Relaxed point defects in Pb4TeBr6 (Cm)

Each is one defect in a periodic cell, named by the atoms that it adds and removes. Nearby atoms may have rearranged, and its site needn't be the most stable one. Unless it was free, the lattice is the bulk crystal's, which may come from another functional.

Br in place of one Pb atom (Br31Pb19Te5, charge -3), relaxed in r2SCAN+rVV10:
55
Lattice="-4.9695 0 8.4564 -9.0556 11.2032 0.0121 -9.0556 -11.2032 0.0121" pbc="T T T"
Pb -9.018 -6.715 0.126
Pb -9.017 6.685 0.067
Br -11.561 -4.588 0.787
Br -2.591 -2.331 0.818
Br -11.548 4.622 0.82
Br -11.611 0.006 0.856
Br -2.508 2.307 0.856
Br -6.111 -6.457 1.146
Br -6.191 -2.217 1.09
Br -6.152 2.18 1.11
Br -6.125 6.526 1.183
Br -15.328 -0.012 1.481
Br -8.485 -8.206 2.841
Br -8.522 -0.009 2.811
Br -8.481 -4.327 2.855
Br -8.449 4.253 2.858
Br -8.636 8.001 2.866
Br -18.695 -0.069 3.063
Br -13.361 -2.391 3.394
Br -13.358 2.411 3.4
Br -13.439 -6.814 3.503
Br -4.407 -0.003 3.542
Br -13.471 6.761 3.547
Pb -11.253 -9.046 3.835
Pb -11.347 8.968 3.799
Pb -11.448 -4.598 3.884
Pb -11.39 4.582 3.909
Pb -11.626 0.002 3.951
Pb -6.858 -2.197 4.175
Pb -6.826 2.174 4.204
Pb -15.7 -4.463 4.623
Pb -15.707 4.469 4.565
Br -9.882 -2.189 5.535
Br -9.855 2.172 5.56
Br -9.757 -6.611 5.772
Br -9.733 6.59 5.86
Br -16.133 -2.106 6.224
Br -18.954 0.047 6.314
Br -7.041 -0.027 6.311
Br -16.115 2.181 6.277
Br -16.072 6.909 6.343
Br -16.071 -6.924 6.366
Te -12.873 -4.464 6.746
Te -12.861 0.006 6.834
Te -12.808 4.44 6.773
Te -12.737 -8.88 6.905
Te -12.724 8.889 6.883
Pb -9.868 -4.45 7.917
Pb -9.992 -0.004 7.931
Pb -9.833 4.498 8.024
Pb -19.002 -2.126 8.261
Pb -19.007 2.145 8.294
Pb -14.175 -2.274 8.403
Pb -23.018 -0.008 8.448
Pb -14.157 2.282 8.445

Br in place of one Pb atom (Br31Pb19Te5, charge -2, atomic moments summing to 0.7 μB), relaxed in r2SCAN+rVV10:
55
Lattice="-4.9695 0 8.4564 -9.0556 11.2032 0.0121 -9.0556 -11.2032 0.0121" pbc="T T T"
Pb -9.102 -6.73 0.132
Pb -0.121 -0.022 0.062
Pb -9.086 6.675 0.124
Pb -9.149 -2.328 0.305
Pb -9.147 2.259 0.289
Br -11.557 -4.504 0.823
Br -11.529 4.487 0.839
Br -2.469 -2.367 0.885
Br -2.467 2.326 0.878
Br -11.493 0.011 1.036
Br -6.088 -6.679 1.062
Br -6.085 6.702 1.084
Br -15.23 0.006 1.158
Br -6.321 -2.303 1.273
Br -6.292 2.261 1.281
Br -8.484 -4.786 2.793
Br -8.437 4.776 2.817
Br -17.448 -2.25 2.902
Br -17.449 2.255 2.893
Br -8.413 -0.026 2.959
Br -4.384 -0.032 3.435
Br -13.532 -6.809 3.463
Br -13.464 -2.249 3.51
Br -13.458 2.248 3.53
Br -13.527 6.798 3.516
Pb -11.515 -4.587 3.841
Pb -11.487 4.581 3.849
Pb -11.454 -8.979 3.87
Pb -11.426 8.957 3.854
Pb -6.787 2.311 4.329
Pb -15.878 4.42 4.324
Pb -15.867 -4.362 4.395
Pb -6.686 -2.235 4.391
Pb -11.173 -0.015 4.382
Pb -15.563 0.047 4.51
Br -9.799 -2.592 5.205
Br -9.782 2.577 5.179
Br -9.916 -6.748 5.601
Br -18.933 0.007 5.58
Br -9.882 6.737 5.623
Br -7.079 0.012 6.321
Br -16.133 -6.666 6.367
Br -16.201 -2.196 6.428
Br -16.188 2.258 6.417
Br -16.13 6.673 6.361
Te -12.94 -8.991 6.821
Te -12.969 -4.447 6.824
Te -12.927 4.402 6.842
Te -12.944 8.962 6.81
Te -13.262 -0.032 6.859
Br -10.354 0.006 7.297
Pb -19.118 2.233 7.95
Pb -10.108 -4.245 7.969
Pb -19.117 -2.218 7.952
Pb -10.092 4.278 8.033

Te in place of one Br atom (Br29Pb20Te6, charge -1), loosely relaxed in r2SCAN+rVV10:
55
Lattice="-4.9695 0 8.4564 -9.0556 11.2032 0.0121 -9.0556 -11.2032 0.0121" pbc="T T T"
Pb -9.093 -6.712 0.109
Pb -9.064 -2.244 0.095
Pb -18.128 -0.015 0.133
Pb -9.066 2.22 0.1
Pb -9.087 6.682 0.108
Br -11.577 -4.524 0.849
Br -2.541 -2.213 0.785
Br -11.585 0.007 0.824
Br -2.542 2.211 0.782
Br -11.579 4.526 0.858
Br -6.18 -6.734 1.119
Br -6.165 6.761 1.138
Br -6.142 -2.262 1.196
Br -15.199 -0.004 1.16
Br -6.141 2.266 1.197
Br -17.521 -2.31 2.793
Br -17.52 2.318 2.786
Br -8.479 -4.467 2.857
Br -8.466 -0.008 2.873
Br -8.477 4.474 2.854
Br -13.581 -6.641 3.493
Br -13.433 -2.269 3.461
Br -4.487 -0.002 3.46
Br -13.446 2.26 3.476
Br -13.559 6.636 3.513
Pb -11.514 -8.998 3.931
Pb -11.535 -4.513 3.906
Pb -11.522 -0.008 3.896
Pb -11.532 4.491 3.909
Pb -11.512 9.006 3.922
Pb -15.965 -4.491 4.278
Pb -15.948 4.52 4.26
Pb -6.937 -2.242 4.398
Pb -16.112 0.023 4.398
Pb -6.948 2.266 4.387
Br -9.857 -6.758 5.569
Br -9.833 -2.236 5.593
Te -18.921 -0.001 5.563
Br -9.833 2.229 5.592
Br -9.858 6.758 5.57
Br -16.062 -2.275 6.346
Br -16.059 2.32 6.35
Br -16.136 -6.672 6.361
Br -7.073 0.014 6.367
Br -16.135 6.69 6.363
Te -12.953 -8.944 6.819
Te -12.947 8.924 6.816
Te -12.832 -4.482 6.853
Te -12.82 -0.007 6.854
Te -12.82 4.466 6.859
Pb -19.052 -2.144 7.88
Pb -19.045 2.143 7.888
Pb -9.941 -4.504 8.071
Pb -9.909 0.007 8.084
Pb -9.933 4.524 8.09

Te in place of one Pb atom (Br30Pb19Te6, charge +2), relaxed in r2SCAN+rVV10:
55
Lattice="-4.9695 0 8.4564 -9.0556 11.2032 0.0121 -9.0556 -11.2032 0.0121" pbc="T T T"
Pb -13.628 -2.349 0.064
Pb -9.059 -2.272 0.086
Pb -9.046 2.249 0.09
Pb -9.173 -6.794 0.177
Pb -9.186 6.773 0.178
Br -11.62 -4.497 0.83
Br -2.523 -2.25 0.786
Br -11.705 0.014 0.821
Br -2.516 2.241 0.78
Br -11.613 4.497 0.823
Br -6.168 -2.242 1.137
Br -15.395 0.024 1.133
Br -6.156 2.253 1.141
Br -6.205 -6.606 1.166
Br -6.222 6.612 1.167
Br -17.531 -2.36 2.824
Br -8.509 0.011 2.847
Br -17.537 2.382 2.841
Br -8.538 -4.48 2.862
Br -8.529 4.461 2.869
Br -13.528 -2.25 3.366
Br -13.527 2.252 3.359
Br -4.413 -0.01 3.471
Br -13.491 -6.778 3.552
Br -13.495 6.771 3.55
Pb -11.416 -9.009 3.686
Pb -11.417 8.996 3.695
Pb -11.565 -4.529 3.999
Pb -11.542 0.007 3.998
Pb -11.565 4.511 3.998
Pb -6.958 -2.267 4.195
Pb -6.93 2.296 4.223
Pb -16.002 -4.518 4.409
Pb -16.235 0.013 4.355
Pb -15.981 4.554 4.413
Br -18.974 0.002 5.475
Br -9.858 -2.181 5.582
Br -9.845 2.179 5.6
Br -9.917 6.717 5.639
Br -9.902 -6.719 5.664
Br -16.146 -6.772 6.37
Br -16.187 -2.221 6.386
Br -6.909 -0.003 6.405
Br -16.169 2.244 6.384
Br -16.137 6.81 6.359
Te -12.744 -8.96 6.821
Te -12.955 -4.532 6.821
Te -12.877 -0.005 6.829
Te -12.958 4.522 6.818
Te -12.711 8.953 6.846
Pb -10.014 -4.476 7.923
Pb -10.024 4.497 7.923
Pb -9.984 0.009 8.001
Te -22.768 -0.011 8.074
Pb -18.599 2.386 8.454

Te in place of one Pb atom (Br30Pb19Te6, charge +1, atomic moments summing to 0.7 μB), relaxed in r2SCAN+rVV10:
55
Lattice="-4.9695 0 8.4564 -9.0556 11.2032 0.0121 -9.0556 -11.2032 0.0121" pbc="T T T"
Pb -9.058 -2.297 0.049
Pb -9.054 2.273 0.049
Pb -13.687 -2.282 0.097
Pb -13.697 2.307 0.066
Pb -9.151 -6.827 0.17
Pb -9.154 6.801 0.177
Br -11.601 -4.561 0.805
Br -2.494 -2.149 0.82
Br -11.585 0.009 0.776
Br -2.488 2.148 0.817
Br -11.6 4.559 0.804
Br -6.157 -2.23 1.091
Br -6.152 2.245 1.09
Br -6.177 -6.596 1.194
Br -6.188 6.608 1.191
Br -15.081 0.01 1.393
Br -8.575 0.015 2.717
Br -8.54 -4.521 2.834
Br -8.537 4.512 2.833
Br -17.5 -2.365 2.855
Br -17.503 2.377 2.863
Br -13.459 -2.359 3.425
Br -13.462 2.357 3.425
Br -13.49 -6.857 3.545
Br -4.448 -0.005 3.526
Br -13.498 6.851 3.542
Pb -11.419 -9.034 3.735
Pb -11.42 9.023 3.74
Pb -11.549 -4.604 3.941
Pb -11.577 0.003 3.933
Pb -11.549 4.591 3.942
Pb -7.039 -2.181 4.2
Pb -7.016 2.212 4.208
Pb -15.996 -4.551 4.437
Pb -16.181 0.016 4.39
Pb -15.988 4.589 4.444
Br -9.965 -2.257 5.483
Br -18.93 0 5.483
Br -9.964 2.263 5.492
Br -9.877 -6.736 5.676
Br -9.883 6.736 5.655
Br -7.225 0.011 6.181
Br -16.137 -6.859 6.367
Br -16.186 -2.249 6.387
Br -16.18 2.273 6.387
Br -16.132 6.898 6.365
Te -12.957 -4.585 6.809
Te -12.932 -0.007 6.772
Te -12.962 4.573 6.805
Te -12.669 -9.035 6.95
Te -12.652 9.015 6.958
Pb -10.03 -4.498 7.902
Pb -10.019 0.01 7.928
Pb -10.035 4.519 7.899
Te -22.833 -0.017 8.188

Pb in place of one Br atom (Br29Pb21Te5, charge +1), relaxed in r2SCAN+rVV10:
55
Lattice="-4.9695 0 8.4564 -9.0556 11.2032 0.0121 -9.0556 -11.2032 0.0121" pbc="T T T"
Pb -9.131 -2.322 0.026
Pb -18.111 0.005 0.039
Pb -9.052 6.721 0.05
Pb -9.006 -6.759 0.054
Pb -9.065 2.272 0.072
Pb -13.818 -2.131 0.193
Pb -13.59 2.122 0.293
Br -2.567 -2.094 0.709
Br -2.564 2.053 0.651
Br -11.603 -4.543 0.768
Br -11.536 4.606 0.774
Br -6.249 -2.245 0.974
Br -11.576 0.013 0.955
Br -6.212 2.203 1.02
Br -6.185 -6.652 1.146
Br -6.216 6.636 1.163
Br -15.362 0.058 1.466
Br -8.539 -4.491 2.754
Br -17.637 -2.386 2.813
Br -8.476 -0.002 2.76
Br -17.657 2.364 2.828
Br -8.506 4.442 2.804
Br -4.587 -0.041 3.237
Br -13.571 -6.725 3.4
Br -13.473 -2.28 3.458
Br -13.434 2.308 3.484
Br -13.482 6.797 3.455
Pb -11.516 -9.108 3.728
Pb -11.547 -4.602 3.847
Pb -11.468 9.144 3.8
Pb -11.492 4.626 3.895
Pb -6.896 -2.283 4.092
Pb -11.283 0.002 4.112
Pb -16.13 -4.516 4.326
Pb -6.792 2.25 4.271
Pb -16.171 4.518 4.334
Pb -15.291 -0.002 4.721
Br -9.902 -6.667 5.544
Br -9.878 -2.254 5.535
Br -9.827 2.201 5.587
Br -9.879 6.64 5.571
Br -7.003 -0.086 6.214
Pb -19.591 0.177 6.224
Br -16.105 -6.813 6.331
Br -16.07 6.863 6.291
Br -16.43 -2.153 6.389
Br -16.361 2.207 6.397
Te -12.818 -9.025 6.677
Te -12.96 -4.51 6.737
Te -13.023 -0.013 6.767
Te -12.935 4.481 6.776
Te -12.543 9.092 6.818
Pb -10.045 -4.52 7.855
Pb -10.025 4.496 7.912
Pb -9.484 -0.015 8.182

Pb in place of one Br atom (Br29Pb21Te5, charge +3), relaxed in r2SCAN+rVV10:
55
Lattice="-4.9695 0 8.4564 -9.0556 11.2032 0.0121 -9.0556 -11.2032 0.0121" pbc="T T T"
Pb -9.087 -6.686 0.123
Pb -8.979 -2.228 0.128
Pb -0.322 -0.002 0.059
Pb -8.989 2.195 0.113
Pb -9.112 6.67 0.103
Pb -13.347 -2.387 0.33
Pb -13.363 2.368 0.315
Br -2.57 -2.227 0.664
Br -2.58 2.252 0.657
Br -15.302 -0.014 0.807
Br -11.511 4.517 0.819
Br -11.512 -4.535 0.852
Br -11.49 -0.009 0.911
Br -6.23 -6.771 1.11
Br -6.136 -2.154 1.134
Br -6.156 2.197 1.125
Br -6.258 6.77 1.079
Br -8.47 -4.554 2.797
Br -8.391 0.014 2.823
Br -17.581 2.064 2.848
Br -8.489 4.539 2.793
Br -17.585 -2.064 2.868
Br -13.402 -2.233 3.342
Br -13.398 2.21 3.331
Br -13.515 6.633 3.316
Br -13.523 -6.617 3.365
Pb -11.462 -8.692 3.547
Br -4.105 0.014 3.45
Pb -11.473 8.704 3.566
Pb -11.107 0.001 3.981
Pb -11.42 4.513 4.033
Pb -11.389 -4.519 4.052
Pb -16.208 -4.424 4.269
Pb -16.206 4.418 4.298
Pb -6.63 -2.303 4.471
Pb -15.331 -0.014 4.549
Pb -6.606 2.361 4.468
Br -9.915 -6.754 5.594
Br -9.856 -2.283 5.595
Br -9.871 2.297 5.594
Br -9.932 6.741 5.575
Br -16.165 -6.623 6.336
Pb -20.367 -0.018 6.324
Br -7.227 0.03 6.267
Br -16.169 6.661 6.325
Br -16.271 -2.118 6.368
Br -16.289 2.085 6.363
Te -13.164 -8.926 6.594
Te -13.192 8.936 6.572
Te -12.933 -0.013 6.716
Te -12.924 -4.474 6.812
Te -12.96 4.459 6.793
Pb -10.064 -4.466 8.005
Pb -9.935 0.03 7.959
Pb -10.089 4.489 7.961

Pb in place of one Br atom (Br29Pb21Te5, charge -1), loosely relaxed in r2SCAN+rVV10:
55
Lattice="-4.9695 0 8.4564 -9.0556 11.2032 0.0121 -9.0556 -11.2032 0.0121" pbc="T T T"
Pb -9.097 -2.266 0.07
Pb -9.077 11.11 0.1
Pb -9.015 2.26 0.157
Pb -9.139 6.642 0.226
Br -2.542 2.142 0.659
Br -11.462 -4.745 0.791
Br -2.544 -2.116 0.782
Br -11.551 0.048 0.891
Br -11.583 4.52 0.936
Br -6.158 -6.658 1.038
Br -6.161 -2.338 1.088
Br -6.119 2.247 1.152
Br -15.246 -0.06 1.327
Br -6.215 6.707 1.266
Br -17.504 2.423 2.679
Br -8.479 -4.385 2.831
Br -8.483 -0.11 2.832
Br -8.51 4.478 2.891
Br -17.599 -2.193 2.989
Br -4.584 -0.04 3.37
Br -13.552 -6.715 3.473
Br -13.421 -2.284 3.459
Br -13.494 2.289 3.508
Br -13.629 6.593 3.554
Pb -11.405 -9.015 3.684
Pb -11.539 -4.579 3.792
Pb -11.556 -0.032 4.032
Pb -11.53 4.513 3.968
Pb -11.538 9.101 4.005
Pb -6.996 2.23 4.236
Pb -15.943 4.719 4.209
Pb -15.947 -4.373 4.406
Pb -6.788 -2.191 4.365
Pb -16.143 0.359 4.452
Br -9.909 -6.709 5.469
Br -9.844 -2.198 5.606
Br -9.866 2.206 5.573
Br -9.821 6.723 5.662
Pb -19.155 0.078 5.759
Br -16.09 -6.815 6.284
Br -7.044 0.037 6.31
Br -16.2 -2.062 6.355
Br -16.06 2.534 6.429
Br -16.166 6.729 6.394
Te -12.551 -9.295 6.683
Te -12.973 -4.478 6.713
Te -12.867 0.005 6.894
Te -12.83 4.496 6.922
Te -13.014 8.819 6.865
Pb -10.058 -4.537 7.801
Pb -19.173 -2.12 7.905
Pb -9.854 -0.087 8.074
Pb -9.958 4.569 8.087
Pb -13.913 -6.879 8.337
Pb -18.629 1.97 8.292

Pb in place of one Br atom (Br29Pb21Te5, charge -3), relaxed in r2SCAN+rVV10:
55
Lattice="-4.9695 0 8.4564 -9.0556 11.2032 0.0121 -9.0556 -11.2032 0.0121" pbc="T T T"
Pb -9.11 -6.75 0.171
Pb -9.108 -2.254 0.16
Pb -9.103 2.217 0.169
Pb -9.119 6.718 0.155
Pb -9.148 11.182 0.176
Br -2.588 -2.12 0.77
Br -2.569 2.103 0.785
Br -11.56 -4.583 0.92
Br -11.608 0 0.88
Br -11.549 4.579 0.923
Br -6.212 -6.719 1.105
Br -6.216 6.743 1.1
Br -6.176 -2.306 1.196
Br -15.323 -0.031 1.216
Br -6.167 2.307 1.188
Br -17.583 -2.464 2.776
Br -17.547 2.44 2.784
Br -8.469 -4.484 2.92
Br -8.472 -0.02 2.898
Br -8.46 4.457 2.91
Br -4.605 0.006 3.415
Br -13.663 -6.585 3.526
Br -13.387 -2.337 3.491
Br -13.413 2.302 3.496
Br -13.631 6.56 3.536
Pb -11.488 -4.546 3.936
Pb -11.487 4.503 3.926
Pb -11.339 -9.018 3.969
Pb -11.471 -0.016 3.969
Pb -11.408 9.076 3.965
Pb -15.869 -4.558 4.193
Pb -15.825 4.578 4.228
Pb -6.661 -2.214 4.467
Pb -15.882 0.014 4.522
Pb -6.617 2.271 4.512
Pb -18.791 0.005 5.303
Br -9.905 -2.242 5.614
Br -9.896 2.226 5.626
Br -9.92 6.736 5.636
Br -9.887 -6.749 5.677
Br -16.193 -6.659 6.393
Br -16.059 -2.326 6.381
Br -7.173 0.003 6.368
Br -16.079 2.341 6.408
Br -16.184 6.693 6.383
Te -13.084 -8.991 6.759
Te -13.076 8.967 6.756
Te -12.919 -4.491 6.872
Te -12.858 -0.01 6.926
Te -12.931 4.462 6.863
Pb -19.101 -1.956 7.657
Pb -19.098 1.92 7.688
Pb -10.055 -4.563 7.989
Pb -10.07 4.572 7.973
Pb -9.915 0.004 8.175

Pb in place of one Br atom (Br29Pb21Te5, charge +2, atomic moments summing to 0.5 μB), relaxed in r2SCAN+rVV10:
55
Lattice="-4.9695 0 8.4564 -9.0556 11.2032 0.0121 -9.0556 -11.2032 0.0121" pbc="T T T"
Pb -9.058 2.234 0.039
Pb -9.036 6.73 0.04
Pb -9.018 -6.733 0.052
Pb -18.115 -0.008 0.073
Pb -13.741 -2.296 0.318
Pb -13.483 2.31 0.42
Br -2.573 2.097 0.65
Br -2.569 -2.135 0.714
Br -11.605 -4.508 0.759
Br -11.531 4.583 0.776
Br -11.583 0.01 0.922
Br -6.263 -2.24 0.98
Br -6.218 2.185 1.033
Br -6.197 -6.611 1.165
Br -6.225 6.573 1.188
Br -15.313 0.08 1.36
Br -8.542 -4.486 2.759
Br -17.614 -2.333 2.806
Br -8.456 -0.012 2.761
Br -17.652 2.316 2.818
Br -8.494 4.439 2.816
Br -4.505 -0.048 3.241
Br -13.485 -6.77 3.371
Br -13.476 -2.287 3.424
Br -13.435 6.809 3.425
Br -13.416 2.32 3.45
Pb -11.524 -8.966 3.634
Pb -11.491 8.973 3.751
Pb -11.498 -4.571 3.882
Pb -11.423 4.592 3.949
Pb -6.904 -2.27 4.12
Pb -11.253 -0.006 4.064
Pb -6.781 2.229 4.324
Pb -16.183 -4.471 4.359
Pb -16.216 4.491 4.366
Pb -15.33 -0.004 4.647
Br -9.879 -2.257 5.528
Br -9.92 -6.689 5.554
Br -9.83 2.198 5.581
Br -9.889 6.663 5.577
Br -7.032 -0.099 6.241
Br -16.115 -6.786 6.332
Pb -19.731 0.229 6.328
Br -16.076 6.843 6.293
Br -16.459 -2.112 6.376
Br -16.381 2.177 6.373
Te -12.923 -9.003 6.652
Te -12.974 -4.498 6.719
Te -13.025 -0.011 6.702
Te -12.938 4.479 6.765
Te -12.544 9.074 6.828
Pb -10.067 -4.483 7.845
Pb -10.036 4.433 7.907
Pb -9.51 -0.032 8.226
Pb -14.104 -2.278 8.453

Pb in place of one Br atom (Br29Pb21Te5, charge -2, atomic moments summing to 0.5 μB), loosely relaxed in r2SCAN+rVV10:
55
Lattice="-4.9695 0 8.4564 -9.0556 11.2032 0.0121 -9.0556 -11.2032 0.0121" pbc="T T T"
Pb -9.048 -6.843 0.051
Pb -9.126 -2.262 0.113
Pb -18.142 -0.04 0.163
Pb -9.08 2.233 0.155
Pb -9.129 6.693 0.181
Br -2.573 -2.119 0.766
Br -2.545 2.097 0.758
Br -11.569 -4.612 0.869
Br -11.593 0.04 0.885
Br -11.573 4.546 0.911
Br -6.2 -6.685 1.079
Br -6.18 -2.331 1.16
Br -6.144 2.296 1.171
Br -6.24 6.74 1.178
Br -15.252 -0.08 1.257
Br -17.485 2.372 2.766
Br -8.484 -4.439 2.882
Br -17.551 -2.338 2.9
Br -8.473 -0.047 2.879
Br -8.479 4.477 2.899
Br -4.586 -0.013 3.413
Br -13.64 -6.623 3.51
Br -13.43 -2.305 3.492
Br -13.463 2.285 3.501
Br -13.636 6.575 3.56
Pb -11.349 -8.959 3.867
Pb -11.513 -4.55 3.858
Pb -11.517 4.497 3.92
Pb -11.525 -0.012 4.03
Pb -11.44 9.05 3.975
Pb -15.88 4.644 4.237
Pb -15.797 -4.527 4.332
Pb -6.894 2.228 4.321
Pb -6.718 -2.193 4.428
Pb -16.02 0.132 4.459
Br -9.883 -6.73 5.598
Br -9.881 -2.223 5.611
Pb -19.053 0.05 5.565
Br -9.889 2.218 5.583
Br -9.879 6.714 5.642
Br -16.165 -6.758 6.36
Br -16.123 -2.212 6.363
Br -7.112 0.029 6.351
Br -16.067 2.391 6.389
Br -16.18 6.723 6.387
Te -12.826 -9.082 6.787
Te -12.981 -4.502 6.797
Te -13.05 8.895 6.801
Te -12.852 -0.006 6.919
Te -12.897 4.482 6.882
Pb -19.123 -2.083 7.745
Pb -10.081 -4.538 7.885
Pb -18.886 1.952 8.006
Pb -10.041 4.598 8.017
Pb -9.841 -0.054 8.199

Pb in place of one Te atom (Br30Pb21Te4, charge -2), loosely relaxed in r2SCAN+rVV10:
55
Lattice="-4.9695 0 8.4564 -9.0556 11.2032 0.0121 -9.0556 -11.2032 0.0121" pbc="T T T"
Pb -9.085 -2.254 0.028
Pb -9.048 2.174 0.03
Pb -9.106 -6.734 0.099
Pb -9.095 6.701 0.097
Pb -9.096 11.179 0.093
Br -11.747 0.011 0.657
Br -11.687 -4.669 0.811
Br -2.531 -2.32 0.848
Br -2.527 2.298 0.846
Br -11.69 4.673 0.812
Br -6.176 -6.652 1.13
Br -6.143 -2.22 1.128
Br -6.123 2.238 1.148
Br -6.17 6.652 1.142
Br -15.283 0.024 1.275
Br -8.49 -4.47 2.841
Br -17.55 -2.384 2.847
Br -8.424 -0.005 2.801
Br -8.487 4.475 2.842
Br -17.548 2.379 2.857
Br -13.504 -2.319 3.336
Br -13.523 2.324 3.392
Br -13.488 -6.773 3.517
Br -4.372 -0.013 3.48
Br -13.487 6.769 3.515
Pb -11.444 -8.98 3.923
Pb -11.439 8.962 3.943
Pb -11.549 -4.518 3.959
Pb -11.597 -0.025 4.042
Pb -11.546 4.503 3.959
Pb -16.025 -4.508 4.298
Pb -6.912 -2.195 4.256
Pb -6.916 2.224 4.254
Pb -16.034 4.531 4.275
Pb -15.441 0.051 4.749
Br -9.823 -2.252 5.504
Br -9.835 2.243 5.493
Br -9.879 -6.673 5.59
Br -9.87 6.654 5.584
Br -18.922 0.007 5.653
Br -16.133 -6.77 6.335
Br -7.061 0.01 6.321
Br -16.125 6.785 6.335
Br -16.23 -2.344 6.366
Br -16.214 2.391 6.384
Pb -13.059 -0.047 6.702
Te -12.828 -4.492 6.833
Te -12.824 4.456 6.838
Te -12.846 -8.979 6.866
Te -12.806 8.954 6.881
Pb -10.188 0.017 7.781
Pb -9.874 4.481 8.045
Pb -9.834 -4.455 8.074
Pb -19.01 2.189 8.108
Pb -18.962 -2.16 8.184

Pb in place of one Te atom (Br30Pb21Te4, charge -1, atomic moments summing to 0.5 μB), loosely relaxed in r2SCAN+rVV10:
55
Lattice="-4.9695 0 8.4564 -9.0556 11.2032 0.0121 -9.0556 -11.2032 0.0121" pbc="T T T"
Pb -9.13 -6.643 0.088
Pb -9.18 -2.125 0.145
Pb -9.181 2.078 0.145
Pb -9.124 6.62 0.089
Pb -9.103 11.19 0.103
Br -11.661 -0.006 0.727
Br -11.603 -4.546 0.844
Br -2.58 -2.28 0.786
Br -2.576 2.273 0.793
Br -11.627 4.583 0.84
Br -6.171 -6.741 1.094
Br -6.16 6.759 1.089
Br -6.205 -2.298 1.178
Br -15.289 -0.003 1.195
Br -6.196 2.303 1.18
Br -8.466 -4.547 2.838
Br -17.627 -2.369 2.807
Br -8.391 -0.006 2.826
Br -17.621 2.36 2.812
Br -8.47 4.547 2.823
Br -13.429 -2.283 3.367
Br -4.434 -0.005 3.394
Br -13.423 2.274 3.355
Br -13.508 -6.72 3.484
Br -13.508 6.72 3.493
Pb -11.505 -8.959 3.913
Pb -11.512 -4.522 3.925
Pb -11.509 4.508 3.911
Pb -11.505 8.948 3.905
Pb -11.37 -0.028 3.973
Pb -16.024 -4.383 4.235
Pb -16.02 4.388 4.232
Pb -6.918 -2.324 4.378
Pb -6.958 2.329 4.37
Pb -15.067 0.026 4.827
Br -9.818 -2.312 5.508
Br -9.827 2.299 5.495
Br -9.91 -6.747 5.601
Br -19.006 0 5.584
Br -9.904 6.741 5.597
Br -16.155 -6.628 6.337
Br -16.145 6.639 6.336
Br -16.173 -2.258 6.364
Br -7.145 0.01 6.359
Br -16.181 2.285 6.381
Te -12.97 -8.962 6.802
Te -12.886 -4.374 6.846
Pb -12.61 -0.008 6.812
Te -12.892 4.351 6.846
Te -12.97 8.95 6.795
Pb -19.129 -2.124 7.941
Pb -9.999 -4.487 7.997
Pb -19.137 2.146 7.956
Pb -10.018 4.504 7.988
Pb -9.68 0.002 8.403
